Relaxed structures from a DFT study of interstitial H near the interface of HfO2/SiO2 on Si0.75Ge0.25(001) strained to Si

They can include metastable forms and reference structures, such as a clean host or a free molecule. Learned potentials proposed many of the starting structures, and made any amorphous part.

A periodic cell (Ge22H5Hf33O130Si100, charge -1), relaxed in r2SCAN:
290
Lattice="10.8885 0 0 0 10.8885 0 1.0626 -0.3853 38.1647" pbc="T T T"
O 2.835 2.69 0.007
O 8.236 8.161 0.071
Si 9.406 9.284 0.238
Si 4.007 9.407 0.236
Si 1.565 1.716 0.337
Si 4.011 3.8 0.256
Si 7.17 6.983 0.406
Si 7.482 1.819 0.53
Si 9.113 3.581 0.51
Si 2.192 7.506 1.03
Ge 2.785 0.039 1.563
Si 5.649 2.769 1.637
Si 3.033 5.462 1.628
Si 0.098 8.211 1.619
Ge 5.518 8.18 1.595
Si 8.474 0.067 1.662
Ge 10.93 2.751 1.763
Ge 8.269 5.404 1.752
Si 4.241 1.38 2.96
Ge 1.522 4.208 3.01
Si 9.735 6.8 3.032
Si 1.483 9.518 2.999
Ge 6.963 9.602 2.966
Si 4.27 6.801 3.079
Si 9.738 1.309 3.203
Si 6.878 4.109 3.161
Si 2.873 8.194 4.345
Si 5.564 0.034 4.386
Si 8.309 2.726 4.425
Ge 2.897 2.753 4.388
Ge 8.343 8.182 4.394
Si 0.245 0.017 4.506
Si 0.173 5.513 4.458
Si 5.631 5.511 4.521
Si 6.941 1.374 5.75
Si 4.244 4.132 5.789
Si 9.697 4.103 5.795
Si 1.545 6.87 5.767
Si 4.23 9.54 5.784
Si 9.716 9.56 5.78
Si 1.553 1.409 5.854
Si 7.003 6.846 5.866
Ge 8.324 0.021 7.146
Ge 5.583 2.731 7.144
Si 2.937 0.06 7.181
Si 11.068 2.765 7.193
Ge 2.88 5.494 7.169
Si 8.384 5.492 7.189
Si 5.618 8.215 7.189
Ge 11.037 8.167 7.168
Si 9.703 1.388 8.539
Ge 6.969 4.133 8.547
Ge 1.537 9.582 8.549
Si 4.265 1.389 8.595
Si 1.515 4.135 8.57
Si 4.281 6.835 8.559
Si 9.701 6.82 8.61
Si 6.977 9.555 8.573
Si 5.662 0.047 9.946
Si 11.007 0.018 9.921
Si 2.922 2.813 9.911
Ge 8.328 2.719 9.962
Si 5.603 5.484 9.953
Si 11.075 5.48 9.969
Ge 2.928 8.192 9.968
Si 8.335 8.205 9.952
Si 1.528 1.412 11.14
Si 9.679 4.133 11.292
Si 6.959 6.847 11.294
Si 4.343 9.578 11.299
Si 6.974 1.36 11.41
Si 4.281 4.13 11.37
Si 1.536 6.83 11.354
Si 9.669 9.56 11.367
Ge 2.93 0.122 12.52
Ge 11.034 2.677 12.555
Si 2.953 5.549 12.722
Ge 8.31 5.494 12.699
Si 11.069 8.203 12.704
Si 8.312 -0.007 12.812
Si 5.633 2.747 12.774
Ge 5.656 8.206 12.759
Ge 1.54 4.084 13.903
Si 1.623 9.613 13.895
Si 4.263 1.342 14.088
Si 9.749 1.334 14.079
Si 9.718 6.862 14.092
Si 6.964 4.118 14.167
Si 4.217 6.921 14.201
Ge 7.011 9.537 14.363
Si 2.619 2.511 15.243
Si 10.894 5.225 15.245
Si 0.526 0.193 15.319
Si 8.691 2.986 15.327
Si 3.239 8.779 15.363
Si 5.03 10.429 15.416
Si 5.824 5.768 15.457
Si 8.227 7.844 15.637
O 1.546 1.392 15.778
O 9.793 4.116 15.828
O 7.038 6.763 15.921
H 0.772 5.836 16.354
O 3.066 3.306 16.593
O 8.147 2.211 16.668
O 11.168 10.258 16.731
H 5.263 -0.027 16.826
O 2.452 8.648 16.838
O 5.109 5.396 16.882
O 8.882 8.08 17.139
Si 1.257 9.365 17.687
Si 2.587 3.381 18.13
O 6.453 3.535 18.106
Si 7.848 2.714 18.171
O 1.058 3.968 18.241
O 10.02 5.909 18.181
Si 5.3 4.653 18.289
Si 9.773 7.5 18.367
O 11.203 8.255 18.399
O 9.216 3.463 18.671
O 2.683 1.905 18.763
O 3.811 4.227 18.814
Si 10.494 4.484 18.81
O 1.953 10.261 18.849
O 7.466 1.478 19.12
O 5.937 5.588 19.456
Si 2.063 0.752 19.687
O 8.991 7.736 19.804
O 0.562 1.272 20.058
O 6.669 10.059 20.146
Si 7.534 0.535 20.413
O 10.73 4.723 20.385
O 9.127 0.238 20.616
O 2.925 0.559 21.039
Si 6.391 5.182 20.959
Si 10.389 1.02 21.222
O 7.834 4.523 21.231
Si 9.197 7.981 21.394
Hf 6.005 8.784 21.472
O 5.289 4.146 21.588
O 6.392 6.65 21.675
O 7.071 1.204 21.802
O 3.253 5.744 21.816
O 10.369 8.939 21.757
Hf 9.719 4.449 21.986
O 4.152 8.216 22.035
O 10.031 2.403 22.068
O 9.326 6.567 22.243
O 7.859 8.562 22.227
O 2.858 3.126 22.322
Si 3.893 4.352 22.341
O 1.553 7.682 22.311
O 11.047 0.265 22.5
Si 3.018 7.171 22.525
O 5.393 10.263 22.735
Hf 3.156 1.015 22.945
O 11.298 4.798 23.301
Hf 0.699 9.219 23.289
O 2.591 9.938 23.45
Hf 7.59 6.621 23.494
Hf 6.584 0.832 23.692
O 4.909 1.942 23.744
O 1.597 1.794 23.888
O 3.845 4.589 23.998
O 6.478 4.988 23.964
Hf 10.441 1.518 24.122
O 8.867 4.848 24.111
O 8.415 1.96 24.163
O 3.354 7.193 24.199
O 5.886 7.6 24.199
Hf 1.855 3.809 24.324
Hf 4.444 9.178 24.286
O 11.472 7.81 24.821
Hf 10.44 6.014 24.889
O 8.745 7.438 24.943
O 10.645 10.579 24.895
O 6.232 10.127 25.046
Hf 5.049 5.902 25.13
O 3.728 0.313 25.217
Hf 7.511 3.587 25.165
O 11.008 3.055 25.412
O 1.391 5.46 25.62
O 6.589 1.649 25.703
Hf 4.552 2.173 25.884
O 2.728 2.988 26.044
O 5.598 3.99 26.073
Hf 2.165 7.296 26.168
O 3.726 8.75 26.19
O 6.72 6.24 26.464
O 3.771 6.003 26.65
O 8.612 9.75 26.679
O 9.803 5.972 26.762
Hf 6.824 -0.268 26.914
Hf 8.312 7.564 26.936
O 1.468 0.749 26.997
O 1.292 9.095 27.03
Hf 10.531 10.393 26.954
O 8.012 3.729 27.055
Hf 3.029 10.446 27.069
O 9.937 1.428 27.186
Hf 0.948 2.687 27.307
O 4.71 0.854 27.506
O 6.511 8.781 27.699
Hf 6.527 4.886 28.036
O 1.961 6.877 28.225
O 9.984 7.924 28.173
O 7.287 1.11 28.339
O 10.405 3.89 28.351
Hf 8.896 2.47 28.539
O 2.258 3.751 28.458
O 4.924 3.628 28.58
Hf 3.394 5.436 28.628
O 8.031 6.153 28.696
Hf 9.965 5.829 28.908
O 5.243 6.351 28.988
O 2.771 9.704 29.032
O 10.627 10.309 29.033
Hf 0.839 8.485 29.147
Hf 5.622 1.858 29.357
O 0.929 1.832 29.494
Hf 5.807 8.285 29.536
O 7.31 3.441 29.552
O 5.447 10.454 29.798
O 3.75 1.476 30.034
Hf 2.368 2.928 30.342
O 11.077 6.904 30.264
O 9.286 1.848 30.43
O 2.933 5.065 30.503
O 7.425 8.178 30.518
Hf 3.649 10.337 30.666
Hf 10.908 0.458 30.755
O 9.536 4.639 30.867
O 4.432 8.436 31.005
O 0.896 9.334 31.055
O 5.853 2.494 31.389
Hf 7.934 3.214 31.555
O 1.958 0.829 31.743
O 1.05 3.663 31.767
Si 10.571 4.47 32.089
Si 7.734 8.391 32.092
O 3.496 3.345 32.213
O 7.101 4.906 32.224
Hf 11.187 7.84 32.334
O 2.416 7.181 32.356
O 9.196 7.85 32.388
O 9.889 0.079 32.458
O 7.47 9.937 32.45
Hf 2.5 5.157 32.569
Si 4.831 2.579 32.669
O 11.225 5.782 32.747
O 7.798 1.676 32.777
O 3.235 9.803 32.812
O 6.518 7.571 32.89
O 4.273 1.083 33.014
Si 8.406 0.224 33.093
Si 2.762 0.436 33.13
O 4.759 5.91 33.08
Hf 4.08 7.908 33.081
O 9.752 3.545 33.182
Si 6.407 5.919 33.24
O 5.429 3.29 34.007
O 11.317 8.585 34.155
O 1.934 0.714 34.449
O 2.396 5.202 34.494
O 7.234 5.838 34.641
O 8.229 0.032 34.709
Si 9.976 3.376 34.856
O 3.461 7.576 34.919
O 11.498 2.816 35.17
O 3.462 2.504 35.444
O 8.77 2.463 35.379
O 9.659 4.856 35.393
O 9.373 7.384 35.425
Si 5.086 2.76 35.538
Si 1.94 1.897 35.578
Si 8.532 6.015 35.628
Si 2.54 6.392 35.594
Si 10.87 8.045 35.613
Si 7.788 1.208 35.736
O 6.175 1.545 35.676
O 1.079 6.924 36.053
O 5.379 3.786 36.782
H 4.034 5.258 36.774
O 10.858 9.166 36.81
O 3.158 5.647 36.893
O 1.832 1.217 37.034
O 7.883 5.929 37.106
O 8.112 0.769 37.237
H 5.703 9.605 37.183
H 10.658 3.622 37.343
O 3.917 7.943 37.891

A periodic cell (Ge22H5Hf33O130Si100, net moment 1 μB), relaxed in r2SCAN:
290
Lattice="10.8885 0 0 0 10.8885 0 1.0626 -0.3853 38.1647" pbc="T T T"
O 2.832 2.727 0.05
O 8.305 8.124 0.097
Si 9.454 9.273 0.233
Si 1.584 1.711 0.343
Si 4.028 3.823 0.278
Si 4.071 9.376 0.291
Si 7.207 6.97 0.417
Si 7.514 1.795 0.519
Si 9.136 3.549 0.508
Si 2.018 7.104 0.46
Si 0.206 8.131 1.526
Ge 2.82 0.031 1.551
Si 5.682 2.758 1.604
Ge 5.588 8.168 1.634
Si 8.514 0.05 1.65
Ge 8.292 5.373 1.741
Si 3.072 5.469 1.686
Ge 0.064 2.728 1.77
Si 4.288 1.367 2.934
Ge 1.536 4.183 3.023
Si 9.791 6.763 2.981
Si 1.518 9.498 2.983
Ge 7.019 9.606 2.977
Si 6.901 4.078 3.139
Si 4.335 6.807 3.124
Si 9.761 1.282 3.19
Si 5.605 0.034 4.37
Ge 2.935 2.72 4.36
Si 8.332 2.697 4.402
Si 0.188 5.493 4.45
Si 2.901 8.181 4.362
Ge 8.4 8.151 4.351
Si 5.652 5.471 4.508
Si 0.259 10.84 4.464
Si 6.971 1.362 5.745
Si 1.586 1.358 5.805
Si 4.259 4.101 5.779
Si 9.712 4.074 5.776
Si 1.561 6.843 5.756
Si 7.037 6.825 5.825
Si 4.273 9.536 5.761
Si 9.743 9.514 5.77
Ge 8.353 -0.003 7.124
Si 0.202 2.72 7.149
Ge 5.61 2.711 7.135
Si 2.963 0.036 7.16
Ge 2.904 5.471 7.154
Si 8.404 5.466 7.165
Ge 11.065 8.14 7.165
Si 5.65 8.187 7.155
Si 9.729 1.363 8.518
Si 1.535 4.097 8.538
Ge 6.992 4.115 8.534
Si 4.31 6.814 8.537
Ge 1.565 9.562 8.537
Si 4.289 1.366 8.577
Si 9.718 6.792 8.592
Si 7.003 9.53 8.55
Si 5.688 0.025 9.924
Si 11.03 -0.003 9.903
Ge 8.354 2.695 9.941
Si 2.942 2.787 9.89
Si 11.092 5.443 9.941
Si 5.625 5.464 9.937
Ge 2.958 8.169 9.948
Si 8.355 8.179 9.933
Si 1.547 1.391 11.126
Si 4.302 4.108 11.35
Si 9.698 4.109 11.277
Si 1.557 6.801 11.322
Si 6.979 6.825 11.281
Si 9.689 9.539 11.346
Si 4.369 9.558 11.28
Si 6.997 1.339 11.39
Ge 2.953 0.101 12.502
Ge 11.052 2.655 12.541
Si 2.971 5.528 12.699
Ge 8.33 5.472 12.686
Ge 5.677 8.185 12.744
Si 11.09 8.176 12.676
Si 8.332 -0.028 12.793
Si 5.655 2.727 12.755
Ge 1.557 4.067 13.884
Si 1.639 9.591 13.873
Si 4.282 1.326 14.071
Si 9.763 1.315 14.064
Si 9.737 6.845 14.075
Si 6.979 4.098 14.154
Si 4.231 6.904 14.184
Ge 7.029 9.519 14.346
Si 2.636 2.496 15.228
Si 10.911 5.207 15.23
Si 0.541 0.173 15.298
Si 8.706 2.967 15.317
Si 3.252 8.763 15.35
Si 5.837 5.752 15.444
Si 5.047 10.412 15.397
Si 8.246 7.829 15.624
O 1.565 1.37 15.75
O 9.81 4.098 15.808
O 7.058 6.745 15.894
H 0.788 5.817 16.339
O 3.068 3.294 16.579
O 8.165 2.196 16.66
O 11.181 10.242 16.709
H 5.283 -0.045 16.807
O 2.468 8.642 16.826
O 5.121 5.393 16.87
O 8.892 8.067 17.127
Si 1.269 9.357 17.675
Si 2.593 3.374 18.119
O 6.469 3.535 18.08
Si 7.859 2.708 18.16
O 1.067 3.966 18.236
O 10.029 5.903 18.172
Si 5.311 4.645 18.277
Si 9.783 7.493 18.361
O 11.214 8.246 18.386
O 9.225 3.458 18.662
O 2.682 1.898 18.752
O 3.822 4.216 18.798
Si 10.502 4.479 18.805
O 1.954 10.257 18.839
O 7.469 1.481 19.117
O 5.941 5.574 19.453
Si 2.059 0.748 19.678
O 9.005 7.734 19.8
O 11.445 1.268 20.05
O 6.664 10.065 20.148
Si 7.53 0.541 20.413
O 10.728 4.72 20.383
O 9.121 0.242 20.627
O 2.917 0.562 21.035
Si 6.382 5.179 20.961
Si 10.389 1.023 21.221
O 7.828 4.527 21.244
Si 9.195 7.982 21.391
Hf 5.997 8.787 21.467
O 5.281 4.146 21.597
O 6.375 6.648 21.676
O 7.062 1.215 21.8
O 3.249 5.749 21.831
O 10.359 8.947 21.768
Hf 9.716 4.456 21.983
O 10.03 2.407 22.068
O 4.147 8.223 22.063
O 9.323 6.571 22.246
O 7.85 8.557 22.219
O 2.845 3.134 22.328
O 1.547 7.688 22.322
Si 3.886 4.355 22.352
O 11.055 0.275 22.501
Si 3.01 7.175 22.54
O 5.397 10.263 22.737
Hf 3.138 1.024 22.939
O 11.289 4.806 23.31
Hf 0.693 9.228 23.293
Hf 7.577 6.621 23.491
O 2.586 9.948 23.457
Hf 6.574 0.842 23.686
O 4.894 1.942 23.742
O 1.591 1.807 23.903
O 3.84 4.586 24.013
O 6.466 4.994 23.986
Hf 10.434 1.533 24.117
O 8.857 4.854 24.118
O 8.406 1.97 24.169
O 3.342 7.193 24.216
O 5.878 7.6 24.211
Hf 1.844 3.821 24.334
Hf 4.44 9.181 24.286
O 11.46 7.822 24.831
Hf 10.428 6.024 24.892
O 8.727 7.442 24.947
O 10.637 10.597 24.902
Hf 5.036 5.911 25.147
O 6.219 10.139 25.052
O 3.713 0.326 25.231
Hf 7.503 3.595 25.175
O 10.996 3.065 25.422
O 1.376 5.471 25.631
O 6.576 1.662 25.704
Hf 4.536 2.188 25.876
O 2.713 3.006 26.066
O 5.587 4.001 26.1
Hf 2.152 7.309 26.176
O 3.712 8.761 26.194
O 6.698 6.264 26.488
O 3.756 6.011 26.675
O 8.607 9.761 26.685
O 9.788 5.989 26.771
Hf 6.824 -0.248 26.91
Hf 8.3 7.575 26.939
O 1.456 0.768 27.022
O 1.278 9.112 27.039
Hf 10.524 10.414 26.955
O 7.995 3.746 27.07
Hf 3.022 10.465 27.067
O 9.925 1.446 27.201
Hf 0.936 2.708 27.314
O 4.689 0.888 27.519
O 6.496 8.81 27.712
Hf 6.508 4.906 28.05
O 1.937 6.891 28.24
O 9.972 7.934 28.19
O 7.264 1.128 28.35
O 10.388 3.906 28.367
Hf 8.876 2.487 28.542
O 2.235 3.779 28.49
O 4.9 3.666 28.623
Hf 3.378 5.46 28.652
O 8.021 6.161 28.712
Hf 9.954 5.848 28.914
O 5.222 6.382 29.01
O 2.763 9.709 29.037
O 10.613 10.326 29.045
Hf 0.827 8.504 29.148
Hf 5.598 1.878 29.362
O 0.913 1.853 29.523
Hf 5.781 8.316 29.538
O 7.293 3.458 29.565
O 5.415 10.472 29.819
O 3.729 1.496 30.056
O 11.063 6.927 30.289
O 9.268 1.869 30.441
Hf 2.349 2.949 30.362
O 2.905 5.106 30.548
O 7.395 8.197 30.528
Hf 3.613 10.359 30.673
Hf 10.884 0.478 30.761
O 9.533 4.659 30.903
O 4.411 8.453 31.036
O 0.898 9.351 31.064
O 5.837 2.508 31.403
Hf 7.921 3.237 31.555
O 1.944 0.845 31.763
O 1.049 3.68 31.813
Si 10.567 4.488 32.123
Si 7.709 8.408 32.097
O 3.488 3.368 32.24
O 7.072 4.925 32.23
Hf 11.157 7.854 32.312
O 2.401 7.199 32.416
O 9.169 7.856 32.39
O 9.863 0.094 32.466
O 7.446 9.953 32.464
Hf 2.504 5.172 32.596
Si 4.823 2.595 32.684
O 7.783 1.706 32.788
O 11.235 5.796 32.792
O 3.224 9.825 32.839
O 6.493 7.588 32.906
Si 8.38 0.249 33.096
Si 2.748 0.458 33.148
O 4.258 1.109 33.055
O 4.73 5.935 33.109
Hf 4.081 7.944 33.07
O 9.745 3.568 33.217
Si 6.382 5.933 33.25
O 5.414 3.318 34.025
O 11.256 8.645 34.132
O 1.915 0.733 34.466
O 2.452 5.212 34.586
O 8.185 0.067 34.713
O 7.203 5.842 34.656
Si 9.963 3.405 34.883
O 3.446 7.641 34.968
O 11.489 2.844 35.203
O 8.761 2.492 35.417
O 9.648 4.891 35.419
O 9.305 7.43 35.417
O 3.436 2.542 35.468
Si 2.453 6.501 35.533
Si 1.924 1.911 35.593
Si 5.059 2.813 35.555
Si 8.501 6.038 35.632
Si 10.784 8.12 35.577
O 6.165 1.622 35.748
Si 7.773 1.238 35.754
O 11.889 6.988 36.012
O 5.277 3.877 36.796
O 10.818 9.213 36.796
H 3.699 5.181 36.945
O 1.845 1.219 37.048
O 2.958 5.821 37.038
O 7.866 5.956 37.118
O 8.116 0.745 37.236
H 5.766 9.551 37.231
H 10.7 3.612 37.356
O 4.016 7.877 37.958

A periodic cell (Ge22H5Hf33O130Si100, charge -1), relaxed in HSE06:
290
Lattice="10.8885 0 0 0 10.8885 0 1.0626 -0.3853 38.1647" pbc="T T T"
O 8.461 8.071 0.215
Si 9.599 9.23 0.225
O 2.948 2.695 0.269
Si 4.144 3.799 0.26
Si 2.135 7.114 0.385
Si 4.276 9.361 0.41
Si 7.738 1.787 0.458
Si 9.376 3.529 0.464
Si 7.353 6.915 0.452
Si 1.882 1.498 0.56
Si 5.852 2.721 1.573
Si 0.386 8.161 1.579
Si 8.645 0.012 1.664
Ge 8.506 5.323 1.743
Si 3.193 5.478 1.656
Ge 5.762 8.099 1.721
Ge 0.238 2.637 1.771
Ge 3.111 10.84 1.813
Ge 1.692 4.15 3.001
Si 9.965 6.757 2.998
Ge 7.169 9.577 3.024
Si 4.544 1.37 3.05
Si 7.08 4.032 3.126
Si 1.663 9.466 3.103
Si 9.897 1.241 3.213
Si 4.461 6.739 3.162
Ge 3.088 2.714 4.391
Ge 8.552 8.117 4.388
Si 5.798 -0.001 4.465
Si 8.481 2.664 4.457
Si 0.344 5.447 4.458
Si 5.803 5.406 4.528
Si 3.049 8.122 4.451
Si 0.388 10.818 4.539
Si 1.731 1.346 5.841
Si 7.14 1.329 5.824
Si 4.404 4.07 5.825
Si 9.862 4.055 5.806
Si 1.696 6.78 5.809
Si 7.171 6.786 5.846
Si 4.419 9.507 5.816
Si 9.876 9.477 5.825
Si 3.089 0.004 7.201
Ge 8.501 -0.044 7.198
Si 0.336 2.698 7.191
Ge 5.738 2.671 7.185
Ge 3.042 5.429 7.211
Si 8.531 5.43 7.196
Ge 0.307 8.093 7.208
Si 5.785 8.146 7.199
Si 4.404 1.335 8.623
Si 9.869 1.337 8.57
Si 1.659 4.064 8.588
Ge 7.113 4.088 8.572
Si 4.436 6.787 8.585
Si 9.832 6.758 8.632
Ge 1.683 9.531 8.572
Si 7.123 9.495 8.598
Si 11.151 -0.04 9.95
Si 3.051 2.75 9.94
Si 5.795 -0.01 9.96
Ge 8.465 2.661 9.978
Si 0.311 5.406 9.977
Si 5.738 5.429 9.978
Ge 3.068 8.141 9.987
Si 8.466 8.141 9.975
Si 1.653 1.358 11.173
Si 9.798 4.08 11.312
Si 1.654 6.771 11.35
Si 7.08 6.795 11.316
Si 4.468 9.538 11.314
Si 7.094 1.309 11.423
Si 4.404 4.08 11.388
Si 9.793 9.506 11.381
Ge 3.054 0.072 12.551
Ge 11.136 2.617 12.573
Ge 8.42 5.436 12.717
Si 3.063 5.504 12.726
Si 11.183 8.134 12.707
Si 8.42 -0.064 12.817
Si 5.746 2.693 12.79
Ge 5.764 8.161 12.762
Ge 1.637 4.047 13.901
Si 1.719 9.558 13.899
Si 4.369 1.308 14.121
Si 9.829 1.288 14.091
Si 9.815 6.814 14.104
Si 7.052 4.079 14.181
Si 4.303 6.905 14.198
Ge 7.101 9.49 14.359
Si 0.602 0.136 15.306
Si 2.696 2.471 15.254
Si 8.76 2.933 15.349
Si 10.98 5.171 15.256
Si 3.32 8.755 15.397
Si 5.131 10.386 15.43
Si 5.891 5.742 15.451
Si 8.306 7.803 15.633
O 1.633 1.327 15.722
O 9.88 4.055 15.801
O 7.125 6.713 15.9
H 0.856 5.771 16.367
O 3.051 3.268 16.613
O 8.196 2.172 16.679
O 11.241 10.22 16.712
H 5.395 -0.088 16.836
O 5.101 5.413 16.836
O 2.537 8.659 16.867
O 8.949 8.088 17.111
Si 1.318 9.36 17.715
O 6.459 3.57 17.97
O 10.047 5.918 18.143
Si 7.831 2.73 18.16
Si 2.567 3.372 18.154
Si 5.293 4.654 18.245
O 1.048 3.977 18.258
Si 9.812 7.505 18.367
O 11.255 8.238 18.385
O 9.19 3.495 18.642
O 2.643 1.912 18.804
O 3.811 4.226 18.773
Si 10.478 4.5 18.82
O 1.962 10.278 18.874
O 7.368 1.559 19.141
O 5.919 5.578 19.407
Si 2.02 0.766 19.746
O 9.001 7.758 19.764
O 11.385 1.257 20.052
O 6.558 10.122 20.119
Si 7.439 0.58 20.421
O 10.658 4.752 20.385
O 9.039 0.292 20.562
Si 6.276 5.233 20.951
O 2.852 0.603 21.102
Si 10.294 1.056 21.204
O 7.712 4.577 21.247
Si 9.116 8.021 21.367
Hf 5.878 8.865 21.466
O 5.144 4.228 21.559
O 6.257 6.72 21.608
O 6.992 1.212 21.82
O 3.112 5.81 21.784
O 10.255 9.001 21.753
O 9.918 2.444 22.028
Hf 9.608 4.491 21.981
O 4.028 8.278 21.964
O 9.227 6.611 22.212
O 7.755 8.591 22.15
O 2.741 3.19 22.335
Si 3.757 4.429 22.336
O 1.446 7.78 22.267
O 10.917 0.318 22.498
Si 2.899 7.246 22.483
O 5.262 10.33 22.733
Hf 3.078 1.11 23.025
O 11.158 4.823 23.299
Hf 11.48 9.292 23.279
Hf 7.454 6.688 23.439
O 2.486 10.01 23.491
Hf 6.429 0.903 23.719
O 4.815 2.038 23.744
O 1.457 1.858 23.877
O 6.333 5.09 23.918
O 3.693 4.693 23.976
Hf 10.308 1.587 24.108
O 8.724 4.897 24.059
O 5.752 7.678 24.134
O 8.264 2.037 24.154
O 3.224 7.271 24.159
Hf 1.738 3.855 24.344
Hf 4.324 9.251 24.284
Hf 10.289 6.071 24.849
O 11.334 7.858 24.772
O 10.484 -0.242 24.874
O 8.588 7.474 24.901
O 6.098 10.178 25.04
Hf 7.356 3.662 25.104
Hf 4.893 5.991 25.107
O 3.626 0.438 25.258
O 10.88 3.092 25.411
O 1.238 5.523 25.596
O 6.439 1.704 25.744
O 2.601 3.036 26.043
O 5.468 4.101 25.98
Hf 2.019 7.343 26.125
Hf 4.467 2.281 26.161
O 3.57 8.794 26.153
O 6.528 6.304 26.43
O 9.634 6.024 26.705
O 3.613 6.057 26.664
O 8.447 9.768 26.662
Hf 6.646 -0.252 26.929
Hf 8.129 7.603 26.906
Hf 10.355 10.453 26.923
O 1.308 0.785 26.958
O 7.844 3.782 27.008
O 1.114 9.131 26.987
Hf 2.861 10.472 27.037
O 9.781 1.479 27.191
Hf 0.818 2.725 27.319
O 4.629 0.681 27.565
O 6.328 8.797 27.724
Hf 6.317 4.871 27.943
O 9.792 7.96 28.147
O 4.867 3.238 28.185
O 1.76 6.947 28.194
O 10.268 3.936 28.291
O 7.182 1.063 28.382
O 2.175 3.814 28.449
Hf 8.717 2.539 28.51
O 7.827 6.172 28.589
Hf 3.111 5.571 28.714
Hf 9.772 5.884 28.834
O 5.048 6.262 28.992
O 2.624 9.711 28.982
O 10.472 10.349 29.006
Hf 11.548 8.543 29.097
Hf 5.481 1.725 29.393
O 0.855 1.862 29.412
O 7.059 3.433 29.516
Hf 5.601 8.262 29.545
O 5.263 10.402 29.899
O 3.575 1.466 30.066
O 10.923 6.948 30.206
O 9.168 1.952 30.378
Hf 2.229 3.003 30.356
O 7.232 8.189 30.488
O 9.214 4.776 30.634
O 2.781 5.027 30.578
Hf 10.781 0.553 30.678
Hf 3.419 10.308 30.682
O 4.16 8.348 30.984
O 11.733 9.354 30.994
O 5.599 2.617 31.398
Hf 7.673 3.278 31.527
O 11.566 3.687 31.481
O 1.757 0.839 31.838
Si 10.259 4.558 31.822
Si 7.614 8.446 32.036
O 9.758 0.11 32.308
O 6.971 4.966 32.3
O 9.093 7.948 32.275
Hf 11.063 7.866 32.254
O 3.197 3.313 32.374
O 7.339 9.989 32.39
O 10.872 5.802 32.633
O 2.13 6.975 32.568
O 7.629 1.682 32.705
Si 4.604 2.581 32.695
O 3.047 9.763 32.797
O 4.144 1.034 32.911
O 9.344 3.701 32.901
O 6.489 7.638 32.904
Si 8.308 0.257 32.978
Hf 1.97 4.893 32.968
Hf 3.811 7.786 33.074
Si 2.641 0.406 33.158
O 4.721 6.002 33.195
Si 6.327 6.03 33.294
O 5.255 3.203 34.051
O 11.576 3.738 34.14
O 11.109 8.687 34.078
Si 10.034 3.628 34.446
O 8.376 0.027 34.599
O 2.101 0.702 34.625
O 2.677 5.25 34.727
O 7.051 5.955 34.75
O 3.335 7.754 35.024
O 9.587 2.261 35.163
O 9.366 4.824 35.293
O 9.236 7.441 35.459
Si 10.744 8.087 35.514
Si 8.388 1.275 35.606
O 6.975 2.035 35.609
Si 5.501 2.631 35.561
Si 8.401 6.067 35.63
Si 2.479 6.529 35.664
O 4.37 1.487 35.761
O 11.788 6.891 35.821
Si 2.749 1.444 35.926
H 2.203 2.795 36.035
O 5.438 3.687 36.813
O 10.88 9.133 36.791
O 8.609 0.771 37.12
O 2.852 6.006 37.158
O 7.916 5.957 37.183
O 2.422 0.577 37.264
H 10.9 3.542 37.278
H 5.981 9.623 37.403
O 4.192 7.933 38.08
